Relaxed structures from a DFT study of a regular O atom near the interface of amorphous HfO2 on amorphous InGa3Zn2O8

They can include metastable forms and reference structures, such as a clean host or a free molecule. Learned potentials proposed many of the starting structures, and made any amorphous part.

A reaction's end (Ga30HHf40In10O160Zn20, charge +1), relaxed in HSE06:
261
Lattice="11 0 0 0 11 0 0 0 25.96" pbc="T T T"
Ga 0.939 4.836 0.18
O 0.696 1.319 0.352
Ga 1.866 9.338 0.553
O 4.339 10.985 0.648
O 4.57 5.741 0.728
O 0.635 7.999 0.794
O 10.334 5.824 0.931
O 3.516 8.46 0.896
Zn 4.804 1.887 0.994
In 9.783 2.447 1.085
O 7.749 9.955 1.315
Zn 7.331 0.848 1.715
O 1.884 5.487 1.674
O 7.232 5.859 1.708
Zn 7.126 7.962 1.79
In 9.815 9.816 1.839
O 1.056 10.345 1.925
Ga 1.431 1.282 2.115
O 6.255 2.624 2.142
Zn 5.745 4.585 2.085
Ga 4.539 9.781 2.091
O 3.183 2.019 2.176
Ga 0.556 6.752 2.261
O 9.084 7.778 2.343
O 0.615 3.013 2.367
In 3.506 6.773 2.433
O 9.377 0.869 2.46
O 8.933 3.724 2.545
Ga 8.935 5.61 2.543
Zn 2.669 3.834 2.701
O 5.253 8.085 2.858
O 5.798 0.058 2.981
O 1.752 7.85 3.139
O 4.259 4.932 3.373
O 10.628 5.779 3.539
O 3.362 10.173 3.456
Zn 7.582 2.877 3.63
Zn 4.067 1.011 3.708
Ga 1.533 9.659 3.715
Ga 0.186 4.051 3.862
O 10.299 9.653 3.979
O 1.18 0.756 4.055
O 8.216 6.058 4.303
In 10.088 0.798 4.49
O 1.916 4.267 4.55
In 9.056 7.972 4.49
Ga 6.754 10.664 4.478
Ga 5.45 7.901 4.713
O 7.105 8.901 4.685
O 8.017 0.997 4.926
O 3.49 6.932 4.884
O 10.257 2.964 5.015
O 6.626 3.581 5.104
Ga 3.459 5.089 5.141
O 3.692 1.978 5.269
Ga 7.223 5.217 5.553
O 1.614 9.331 5.569
O 5.909 6.466 5.718
O 5.86 0.261 5.972
In 1.896 1.294 5.986
Ga 2.768 8.065 6.112
Zn 5.058 2.947 6.161
O 4.572 8.736 6.342
O 10.784 0.338 6.537
O 9.723 7.924 6.452
Ga 7.411 1.171 6.746
Zn 0.015 9.338 6.668
Ga 10.407 3.433 6.778
O 4.056 4.57 6.818
Ga 4.722 10.429 7.118
O 1.006 2.655 7.291
O 7.922 5.221 7.284
O 10.508 5.172 7.277
O 3.002 0.055 7.373
Zn 5.639 7.26 7.412
O 9.037 2.365 7.541
O 6.272 2.354 7.593
Ga 9.079 6.656 7.615
O 2.012 7.489 7.685
O 8.247 10.801 7.752
Ga 9.858 0.676 8.136
Zn 0.897 5.951 8.218
O 7.375 7.699 8.218
O 5.725 10.467 8.649
In 7.642 3.647 8.692
Ga 4.185 4.734 8.736
O 0.373 9.84 8.667
Ga 7.389 9.466 8.828
O 4.504 6.724 8.886
Ga 2.166 10.395 8.876
Zn 1.745 2.716 8.977
Zn 5.398 1.645 9.241
O 3.72 2.959 9.162
O 10.151 6.93 9.207
Ga 2.808 7.46 9.42
O 5.967 4.702 9.512
O 2.337 5.535 9.55
O 3.408 9.239 9.578
O 1.904 0.822 9.968
O 9.844 1.032 9.961
Ga 10.661 8.691 9.98
O 7.115 2.14 10.133
O 8.884 9.384 10.101
In 6.279 6.668 10.191
O 8.834 4.202 10.448
O 6.332 8.841 10.467
O 1.298 7.874 10.598
O 1.149 3.222 10.744
Ga 9.517 5.902 10.693
Ga 4.815 9.974 10.652
O 4.68 0.794 10.806
Zn 0.373 0.365 10.992
Ga 8.263 0.98 10.957
In 3.161 2.115 11.207
O 8.112 6.914 11.169
Ga 1.824 4.945 11.326
Ga 7.872 8.867 11.625
Zn 7.364 3.517 11.679
O 3.45 4.105 11.745
O 10.982 5.4 11.653
O 5.131 6.606 11.931
O 10.976 9.583 11.851
In 10.343 3.15 12.033
O 7.484 10.758 12.09
O 4.439 9.449 12.378
O 8.501 2.058 12.478
Ga 1.059 8.061 12.492
Ga 4.746 4.997 12.599
O 0.18 1.228 12.693
O 2.064 6.374 12.815
O 6.116 3.853 13.024
Zn 5.617 8.088 13.134
O 2.995 1.283 13.201
O 7.511 8.368 13.329
O 1.058 3.686 13.382
Zn 10.383 10.551 13.44
O 10.538 7.422 13.458
O 9.453 4.413 13.612
H 3.808 1.565 13.678
Zn 3.382 10.158 13.7
Hf 0.187 5.519 13.861
Hf 7.214 0.728 13.999
O 2.002 8.667 14.065
Hf 1.262 1.972 14.359
O 4.293 5.191 14.438
Zn 8.879 7.601 14.411
O 8.824 10.695 14.578
Hf 3.13 6.919 14.678
O 5.322 1.797 14.758
O 4.895 7.917 14.93
Hf 5.619 3.825 15.112
O 0.438 0.022 15.187
O 7.986 2.062 15.34
O 10.515 2.427 15.29
O 1.664 5.69 15.304
O 6.165 10.468 15.255
O 3.113 10.653 15.514
Hf 9.039 3.974 15.591
O 7.194 4.941 15.568
O 2.519 2.628 15.725
O 10.166 5.697 15.682
Hf 9.633 0.84 16.08
O 8.057 7.814 16.119
Hf 1.449 9.489 16.233
Hf 4.724 0.544 16.36
Hf 6.215 8.676 16.372
O 2.654 7.707 16.562
O 10.979 8.019 16.717
O 5.372 3.841 17.093
Hf 0.731 6.111 17.051
O 0.262 3.914 17.175
O 10.139 10.33 17.449
O 5.531 7.129 17.544
O 4.835 9.72 17.526
Hf 2.064 3.084 17.557
O 8.562 4.25 17.581
O 6.152 1.107 17.7
Hf 6.913 5.522 17.761
Hf 9.158 8.429 17.777
O 3.654 1.708 17.944
O 9.514 1.775 17.888
O 7.464 9.582 17.946
O 2.193 9.992 17.944
O 2.373 5.037 18.021
Hf 3.68 8.071 18.393
O 1.124 1.563 18.558
O 8.268 6.77 18.667
Hf 10.103 3.585 18.828
Hf 5.426 2.743 18.854
O 10.819 5.729 18.892
O 1.725 7.558 19.068
Hf 10.312 0.398 19.19
Hf 6.68 10.973 19.349
Hf 2.827 0.366 19.393
O 6.193 4.682 19.405
O 10.159 8.376 19.568
O 3.915 6.469 19.696
O 7.098 2.057 19.86
Hf 1.853 5.664 19.941
O 4.816 0.9 20.039
O 3.582 9.417 20.021
O 0.954 3.803 20.122
O 8.588 10.767 20.133
O 8.929 4.46 20.204
O 0.925 10.686 20.232
O 10.036 2.044 20.424
O 4.277 3.403 20.414
Hf 9.501 6.423 20.421
Hf 0.927 8.708 20.597
O 6.325 9.757 20.994
O 2.485 1.554 21.105
Hf 4.803 5.301 21.159
Hf 7.71 3.276 21.34
O 0.445 6.712 21.304
O 8.165 7.651 21.337
Hf 0.694 2.304 21.499
O 2.733 5.556 21.752
Hf 8.265 9.59 21.848
Hf 4.51 9.016 21.856
Hf 4.314 1.98 22.014
O 6.684 4.889 21.973
O 5.397 7.155 22.014
O 10.392 9.418 21.989
O 2.397 8.388 22.074
O 9.16 5.606 22.413
O 6.312 2.136 22.519
O 4.313 10.932 22.52
O 4.313 3.947 22.889
Hf 7.315 6.646 22.939
O 8.771 2.793 22.973
O 0.54 3.479 23.086
Hf 1.732 6.743 23.088
O 0.533 0.928 23.203
O 7.333 8.673 23.506
O 8.802 10.727 23.521
Hf 10.8 10.149 23.794
Hf 9.714 4.38 23.895
O 3.239 1.686 24.008
O 0.447 8.188 23.979
O 4.354 8.898 24.009
Hf 7.165 2.186 24.428
O 3.198 6.343 24.398
O 0.395 5.771 24.496
O 5.878 5.943 24.472
Hf 1.338 2.181 24.649
Hf 3.994 10.833 24.55
O 6.149 0.281 24.68
O 8.603 6.485 24.683
Hf 4.22 4.469 24.77
O 1.973 10.269 24.946
O 8.103 3.897 25.091
Hf 7.586 9.946 25.152
O 5.479 2.986 25.401
Hf 10.282 7.337 25.389
Hf 4.72 7.441 25.364
O 10.752 3.48 25.519
O 2.402 3.817 25.451
O 9.701 9.386 25.535
Zn 7.295 5.474 25.812
O 8.271 1.264 25.894
O 6.38 8.363 25.951
